Relaxed structures from a DFT study of a free-standing (111) film of 5 cation layers cut from cubic P-43m HfO2; with 2 × (O replaced by 2 F) on each face per 44 Å² cell

They can include metastable forms, forms that only their symmetry keeps from distorting, and reference structures, such as a clean host or a free molecule. Many lattices were held, and may come from another functional. Learned potentials proposed many of the starting structures, and made any amorphous part.

A film (8 F, 20 Hf and 36 O atoms), relaxed in r2SCAN+rVV10:
64
Lattice="7.1603 0 0 3.5802 6.201 0 0 0 31" pbc="T T F"
F 3.727 2.487 6.993
F 9.469 5.34 7.487
F 5.998 1.917 8.196
F 4.601 4.5 8.424
O 1.876 1.528 8.666
Hf 3.872 2.527 8.877
O 7.267 4.427 9.056
Hf 9.099 5.46 9.342
Hf 5.775 5.873 9.364
O 4.06 0.64 9.535
Hf 7.429 2.481 9.515
O 7.216 0.256 10.037
O 2.464 3.593 10.013
O 5.437 2.916 10.408
O 5.807 5.874 11.315
O 7.747 2.32 11.542
O 8.851 5.484 11.639
Hf 0.218 0.27 12.143
O 3.525 2.123 12.234
Hf 9.212 3.56 12.343
Hf 5.408 3.126 12.386
O 3.932 4.529 12.579
Hf 3.689 0.19 12.682
O 5.819 1.232 13.164
O 7.001 4.253 13.156
O 1.683 0.679 13.556
O 9.217 3.671 14.345
O 3.942 0.061 14.724
O 5.099 3.171 14.726
Hf 7.227 4.166 15.237
O 10.526 6.034 15.308
Hf 5.477 1.271 15.443
Hf 1.679 0.793 15.558
O 7.371 2.231 15.693
Hf 3.51 4.098 15.764
O 3.214 2.003 16.277
O 5.637 5.094 16.275
O 8.68 4.594 16.656
O 5.473 1.384 17.445
O 1.338 0.831 17.837
O 3.736 4.012 17.844
Hf 3.468 1.873 18.319
O 6.805 3.736 18.421
Hf 5.328 5.138 18.615
Hf 8.686 4.705 18.658
O 7.212 6.142 18.769
Hf 6.938 1.794 18.858
O 1.886 2.781 19.362
O 10.151 5.944 19.459
O 4.93 2.392 19.686
O 5.3 5.348 20.594
O 7.101 1.807 20.963
O 8.273 4.672 20.989
O 3.096 1.424 21.465
Hf 10.468 5.783 21.486
Hf 4.962 2.392 21.637
Hf 1.638 2.804 21.66
O 3.47 3.838 21.947
Hf 6.864 5.738 22.123
O 5.28 0.537 22.335
F 6.138 3.764 22.577
F 1.158 0.148 22.804
F 8.43 2.922 23.515
F 7.009 5.776 24.007

A film (8 F, 20 Hf and 36 O atoms), relaxed in r2SCAN+rVV10:
64
Lattice="7.1603 0 0 3.5802 6.201 0 0 0 30.3" pbc="T T F"
F 3.741 2.159 7.021
F 9.138 5.275 7.098
F 5.935 1.403 8.208
F 4.183 4.437 8.208
O 1.86 1.071 8.627
O 7.228 4.171 8.667
Hf 3.765 2.171 8.906
Hf 9.113 5.258 8.983
Hf 7.478 2.239 9.279
Hf 5.68 5.353 9.279
O 4.029 0.276 9.657
O 2.256 3.347 9.658
O 5.324 3.073 10.042
O 10.71 6.182 10.013
O 7.529 2.264 11.263
O 5.726 5.387 11.263
O 8.891 5.131 11.606
O 3.526 2.033 11.676
Hf 0.075 0.04 12.067
Hf 5.427 3.13 12.079
Hf 3.743 0.087 12.256
Hf 1.95 3.194 12.256
O 5.672 1.192 12.734
O 3.871 4.312 12.733
O 1.651 0.952 13.077
O 7.029 4.058 13.058
O 3.819 0.128 14.272
O 2.021 3.242 14.271
O 5.198 2.999 14.587
O 10.57 6.1 14.614
Hf 1.748 1.006 15.106
Hf 7.127 4.112 15.092
Hf 5.412 1.056 15.234
Hf 3.622 4.154 15.235
O 7.333 2.17 15.732
O 5.548 5.262 15.734
O 3.349 1.934 16.056
O 8.717 5.031 16.066
O 5.506 1.117 17.265
O 3.719 4.21 17.267
O 1.497 0.863 17.591
O 6.87 3.962 17.608
Hf 3.427 1.974 18.073
Hf 8.792 5.071 18.08
Hf 7.099 2.028 18.26
Hf 5.31 5.131 18.259
O 3.64 0.034 18.689
O 1.853 3.129 18.695
O 5.01 2.892 19.072
O 10.381 5.996 19.067
O 7.2 2.093 20.307
O 5.408 5.198 20.304
O 3.131 1.799 20.682
O 8.499 4.902 20.672
Hf 5.063 2.913 21.055
Hf 10.436 6.017 21.052
Hf 8.784 2.998 21.387
Hf 6.993 6.096 21.394
O 5.309 0.989 21.688
O 3.518 4.092 21.685
F 1.21 0.702 22.125
F 6.578 3.809 22.121
F 8.776 3.009 23.273
F 6.991 6.106 23.279
